Relaxed structures: La2NiAg

One point defect at a time was put into La2NiAg: Ag vacancy; Ag-on-La antisite (next to 3 Ag and 4 Ni); La interstitial. The perfect cell has 32 atoms. Its lattice was held, and the atoms relaxed.

La2NiAg (P21/m), relaxed in r2SCAN:
{"group": "P2_1/m", "cell": {"a": 5.906, "b": 4.546, "c": 8.106, "beta": 107.87}, "sites": [["Ag", "2e", 0.3424, 0.25, 0.4621], ["La", "2e", 0.2304, 0.75, 0.1581], ["La", "2e", 0.2391, 0.75, 0.7216], ["Ni", "2e", 0.3381, 0.25, 0.9648]]}

La2NiAg (P21/m), relaxed in PBEsol:
{"group": "P2_1/m", "cell": {"a": 5.793, "b": 4.481, "c": 7.997, "beta": 108.01}, "sites": [["Ag", "2e", 0.3418, 0.25, 0.4625], ["La", "2e", 0.227, 0.75, 0.1587], ["La", "2e", 0.2372, 0.75, 0.7179], ["Ni", "2e", 0.3413, 0.25, 0.9654]]}

A neutral Ag vacancy in La2NiAg (P21/m), 32-atom cell, relaxed in r2SCAN:
31
Lattice="0 -9.0924 0 3.3426 -4.5462 7.7483 -8.4684 0 7.6313" pbc="T T T"
La -2.116 -7.947 2.13
La -2.116 -3.418 2.13
Ag 0.867 -7.915 3.589
Ag 0.867 -3.45 3.589
Ag -3.412 -5.683 4.127
Ag -3.39 -1.137 4.113
La -0.399 -10.229 5.577
La -0.411 -5.683 5.555
La 2.374 -12.517 6.503
La -3.515 -7.959 6.458
La 2.374 -7.941 6.503
La -3.515 -3.406 6.458
Ni -6.396 -7.965 7.373
Ni -0.466 -7.963 7.44
Ni -6.396 -3.401 7.373
Ni -0.466 -3.403 7.44
Ni -4.675 -10.229 7.946
Ni 1.276 -10.229 7.976
Ni -4.661 -5.683 7.952
Ni 1.267 -5.683 7.986
La -1.617 -10.229 8.939
La -7.545 -5.683 8.867
La -1.601 -5.683 8.916
La -7.5 -1.137 8.866
La -4.718 -7.922 9.805
La -4.718 -3.443 9.805
Ag -1.746 -12.513 11.267
Ag -1.746 -7.945 11.267
Ag -5.942 -10.229 11.789
La -3.024 -10.229 13.252
La -2.993 -5.683 13.278

A neutral Ag vacancy in La2NiAg (P21/m), 32-atom cell, relaxed in PBEsol:
31
Lattice="0 -8.962 0 3.2617 -4.481 7.6309 -8.3235 0 7.5415" pbc="T T T"
La -2.077 -7.831 2.136
La -2.077 -3.371 2.136
Ag 0.845 -7.787 3.542
Ag 0.845 -3.416 3.542
Ag -3.352 -5.601 4.077
Ag -3.337 -1.12 4.062
La -0.407 -10.082 5.459
La -0.421 -5.601 5.45
La 2.337 -12.34 6.401
La -3.447 -7.849 6.373
La 2.337 -7.824 6.401
La -3.447 -3.353 6.373
Ni -6.265 -7.851 7.288
Ni -0.451 -7.85 7.339
Ni -6.265 -3.351 7.288
Ni -0.451 -3.352 7.339
Ni -4.623 -10.082 7.848
Ni 1.223 -10.082 7.847
Ni -4.604 -5.601 7.839
Ni 1.212 -5.601 7.868
La -7.447 -5.601 8.75
La -1.627 -10.082 8.816
La -1.606 -5.601 8.796
La -7.396 -1.12 8.769
La -4.648 -7.797 9.708
La -4.648 -3.406 9.708
Ag -1.741 -12.333 11.115
Ag -1.741 -7.831 11.115
Ag -5.852 -10.082 11.626
La -3.002 -10.082 13.038
La -2.988 -5.601 13.062

A neutral Ag-on-La antisite (next to 3 Ag and 4 Ni) in La2NiAg (P21/m), 32-atom cell, relaxed in r2SCAN:
32
Lattice="0 -9.0924 0 3.3426 -4.5462 7.7483 -8.4684 0 7.6313" pbc="T T T"
La -2.007 -7.778 2.149
La -2.007 -3.587 2.149
Ag 0.854 -7.844 3.549
Ag 0.854 -3.522 3.549
Ag -3.307 -1.137 4.041
Ag -3.46 -5.683 4.168
La -0.39 -10.229 5.518
La -0.384 -5.683 5.67
La -3.52 -7.974 6.434
La -3.52 -3.392 6.434
La 2.499 -12.412 6.588
La 2.499 -8.046 6.588
Ni -6.38 -7.976 7.405
Ni -6.38 -3.389 7.405
Ni -0.41 -7.955 7.497
Ni -0.41 -3.41 7.497
Ni 0.991 -10.229 7.939
Ni -4.657 -5.683 7.85
Ni -4.723 -10.229 7.965
Ni 1.326 -5.683 8.07
Ag -7.569 -5.683 8.695
La -1.507 -5.683 8.943
La -7.565 -1.137 8.866
La -1.729 -10.229 8.962
La -4.843 -7.792 9.744
La -4.843 -3.573 9.744
Ag -1.733 -12.509 11.242
Ag -1.733 -7.949 11.242
Ag -5.942 -10.229 11.7
Ag -5.97 -5.683 11.918
La -2.97 -5.683 13.198
La -3.077 -10.229 13.353

A neutral Ag-on-La antisite (next to 3 Ag and 4 Ni) in La2NiAg (P21/m), 32-atom cell, relaxed in PBEsol:
32
Lattice="0 -8.962 0 3.2617 -4.481 7.6309 -8.3235 0 7.5415" pbc="T T T"
La -1.978 -7.658 2.141
La -1.978 -3.544 2.141
Ag 0.832 -7.73 3.476
Ag 0.832 -3.472 3.476
Ag -3.251 -1.12 3.971
Ag -3.403 -5.601 4.126
La -0.4 -10.082 5.39
La -0.394 -5.601 5.546
La -3.452 -7.871 6.351
La -3.452 -3.331 6.351
La 2.453 -12.218 6.484
La 2.453 -7.946 6.484
Ni -6.271 -7.85 7.344
Ni -6.271 -3.352 7.344
Ni -0.412 -7.844 7.386
Ni -0.412 -3.358 7.386
Ni -4.609 -5.601 7.746
Ni 0.976 -10.082 7.825
Ni -4.676 -10.082 7.88
Ni 1.249 -5.601 7.936
Ag -7.454 -5.601 8.622
La -1.728 -10.082 8.84
La -1.52 -5.601 8.812
La -7.475 -1.12 8.764
La -4.745 -7.682 9.657
La -4.745 -3.521 9.657
Ag -1.726 -12.334 11.089
Ag -1.726 -7.831 11.089
Ag -5.851 -10.082 11.527
Ag -5.87 -5.601 11.774
La -2.945 -5.601 13.008
La -3.042 -10.082 13.138

A neutral La interstitial in La2NiAg (P21/m), 32-atom cell, relaxed in r2SCAN:
33
Lattice="0 -9.0924 0 3.3426 -4.5462 7.7483 -8.4684 0 7.6313" pbc="T T T"
La -2.137 -7.881 2.165
La -2.137 -3.484 2.165
Ag 0.767 -7.958 3.614
Ag 0.767 -3.408 3.614
Ag -3.408 -5.683 4.131
Ag -3.551 -1.137 4.111
La -0.45 -5.683 5.415
La -0.555 -10.229 5.547
La -6.389 -1.137 5.813
La 2.43 -12.467 6.515
La 2.43 -7.991 6.515
La -3.482 -7.877 6.484
La -3.482 -3.489 6.484
Ni -0.342 -8.012 7.302
Ni -0.342 -3.354 7.302
Ni -6.381 -7.918 7.452
Ni -6.381 -3.448 7.452
Ni -4.545 -10.229 7.888
Ni 1.454 -5.683 7.878
Ni 1.236 -10.229 7.995
Ni -4.793 -5.683 7.969
La -1.141 -5.683 8.652
La -1.573 -10.229 8.894
La -7.469 -5.683 8.917
La -7.744 -1.137 8.992
La -4.813 -8.255 9.78
La -4.813 -3.11 9.78
La -3.455 -5.683 10.508
Ag -1.737 -12.407 11.278
Ag -1.737 -8.05 11.278
Ag -6.089 -10.229 11.917
Ag -6.074 -5.683 11.9
La -3.028 -10.229 13.26

A neutral La interstitial in La2NiAg (P21/m), 32-atom cell, relaxed in PBEsol:
33
Lattice="0 -8.962 0 3.2617 -4.481 7.6309 -8.3235 0 7.5415" pbc="T T T"
La -2.1 -7.789 2.162
La -2.1 -3.414 2.162
Ag 0.729 -7.848 3.585
Ag 0.729 -3.354 3.585
Ag -3.356 -5.601 4.06
Ag -3.498 -1.12 4.081
La -0.478 -5.601 5.349
La -0.577 -10.082 5.459
La 2.423 -12.259 6.413
La 2.423 -7.905 6.413
La -3.402 -7.749 6.403
La -3.402 -3.453 6.403
Ni -0.307 -7.895 7.208
Ni -0.307 -3.307 7.208
Ni -6.248 -7.803 7.352
Ni -6.248 -3.4 7.352
Ni -4.476 -10.082 7.75
Ni 1.422 -5.601 7.674
Ni -4.756 -5.601 7.846
Ni 1.196 -10.082 7.887
La -1.131 -5.601 8.574
La -1.585 -10.082 8.782
La -7.383 -5.601 8.849
La -7.628 -1.12 8.852
La -4.752 -8.148 9.681
La -4.752 -3.054 9.681
La -3.453 -5.601 10.337
Ag -1.743 -12.241 11.124
Ag -1.743 -7.923 11.124
Ag -6.016 -10.082 11.754
Ag -5.997 -5.601 11.785
La -2.999 -10.082 13.044
La -3.032 -5.601 13.32
